Relaxed point defects in Lu5Ta2N5 (I4/mmm)

Each is one defect in a periodic cell, named by the atoms that it adds and removes. Nearby atoms may have rearranged, and its site needn't be the most stable one. Unless it was free, the lattice is the bulk crystal's, which may come from another functional.

O in place of one N atom (Lu45N44OTa18), relaxed in r2SCAN:
108
Lattice="10.1444 0 0 0 10.1444 0 -15.2166 -15.2166 15.0261" pbc="T T T"
O 0 0 0
N 3.366 0 0
N 6.778 0 0
Lu 1.725 1.725 0
Lu 5.072 1.691 0
Lu 8.419 1.725 0
N 0 3.366 0
N 3.373 3.373 0
N 6.771 3.373 0
Lu 1.691 5.072 0
Lu 5.072 5.072 0
Lu 8.453 5.072 0
N 0 6.778 0
N 3.373 6.771 0
N 6.771 6.771 0
Lu 1.725 8.419 0
Lu 8.419 8.419 0
Lu 5.072 8.453 0
Lu 3.381 0 2.335
Lu 6.764 0 2.335
Lu 0 3.381 2.335
Lu 3.385 3.385 2.342
Lu 6.759 3.385 2.342
Lu 0 6.764 2.335
Lu 3.385 6.759 2.342
Lu 6.759 6.759 2.342
N -1.682 -1.682 2.357
N 1.682 -1.682 2.357
N 5.072 -1.691 2.369
Lu 0 0 2.374
N -1.682 1.682 2.357
N 1.682 1.682 2.357
N 5.072 1.691 2.369
N -1.691 5.072 2.369
N 1.691 5.072 2.369
N 5.072 5.072 2.366
N -3.381 -3.381 4.727
N 0 -3.381 4.728
N 3.381 -3.381 4.727
Lu -1.692 -1.692 4.673
Lu 1.692 -1.692 4.673
Lu 5.072 -1.692 4.666
N -3.381 0 4.728
N 0 0 4.706
N 3.381 0 4.728
Lu -1.692 1.692 4.673
Lu 1.692 1.692 4.673
Lu 5.072 1.692 4.666
N -3.381 3.381 4.727
N 0 3.381 4.728
N 3.381 3.381 4.727
Lu -1.692 5.072 4.666
Lu 1.692 5.072 4.666
Lu 5.072 5.072 4.677
Ta -6.762 -6.762 6.848
Ta -3.382 -6.762 6.848
Ta 0 -6.762 6.841
Ta -6.762 -3.382 6.848
Ta -3.382 -3.382 6.848
Ta 0 -3.382 6.841
Ta -6.762 0 6.841
Ta -3.382 0 6.841
Ta 0 0 6.847
Ta -5.072 -5.072 8.179
Ta -1.69 -5.072 8.185
Ta 1.69 -5.072 8.185
Ta -5.072 -1.69 8.185
Ta -1.69 -1.69 8.178
Ta 1.69 -1.69 8.178
Ta -5.072 1.69 8.185
Ta -1.69 1.69 8.178
Ta 1.69 1.69 8.178
Lu -10.144 -10.144 10.349
N -8.453 -8.453 10.299
N -5.072 -8.454 10.298
N -1.691 -8.453 10.299
N -8.454 -5.072 10.298
N -5.072 -5.072 10.32
N -1.691 -5.072 10.298
N -8.453 -1.691 10.299
N -5.072 -1.691 10.298
N -1.691 -1.691 10.299
Lu -6.764 -10.144 10.36
Lu -3.381 -10.144 10.36
Lu -10.144 -6.764 10.36
Lu -6.764 -6.764 10.353
Lu -3.381 -6.764 10.353
Lu -10.144 -3.381 10.36
Lu -6.764 -3.381 10.353
Lu -3.381 -3.381 10.353
Lu -11.831 -11.831 12.684
Lu -8.457 -11.831 12.684
Lu -5.072 -11.836 12.691
N -10.144 -10.144 12.66
N -6.763 -10.144 12.657
N -3.381 -10.144 12.657
Lu -11.831 -8.457 12.684
Lu -8.457 -8.457 12.684
Lu -5.072 -8.453 12.691
N -10.144 -6.763 12.657
N -6.754 -6.754 12.669
N -3.39 -6.754 12.669
Lu -11.836 -5.072 12.691
Lu -8.453 -5.072 12.691
Lu -5.072 -5.072 12.652
N -10.144 -3.381 12.657
N -6.754 -3.39 12.669
N -3.39 -3.39 12.669
